Relaxed surfaces of TaVC2 (R-3m)

Miller indices refer to the conventional cell with roughly a = 3.1 Å, c = 14.8 Å. A slab's termination, or an adsorbate's site, needn't be the most stable one. Unless it was free, the lattice is the bulk crystal's, which may come from another functional.

A (10-14) slab (12 C, 6 Ta and 6 V atoms), relaxed in r2SCAN:
24
Lattice="3.0691 0 0 0 6.0877 0 0 0 25.7921" pbc="T T F"
C 1.535 1.593 7.442
C 1.535 4.531 7.447
Ta 0 0.005 7.579
V 0 3.091 7.674
C 0 3.128 9.618
C 0 6.08 9.638
Ta 1.535 1.567 9.692
V 1.535 4.585 9.681
V 0 0.058 11.778
Ta 0 3.11 11.801
C 1.535 4.678 11.791
C 1.535 1.535 11.869
C 0 0.139 13.923
V 1.535 1.615 14.014
C 0 3.083 14.001
Ta 1.535 4.651 13.991
Ta 0 0.107 16.1
V 0 3.176 16.111
C 1.535 1.681 16.154
C 1.535 4.633 16.174
V 1.535 4.67 18.118
Ta 1.535 1.669 18.213
C 0 0.081 18.35
C 0 3.23 18.345
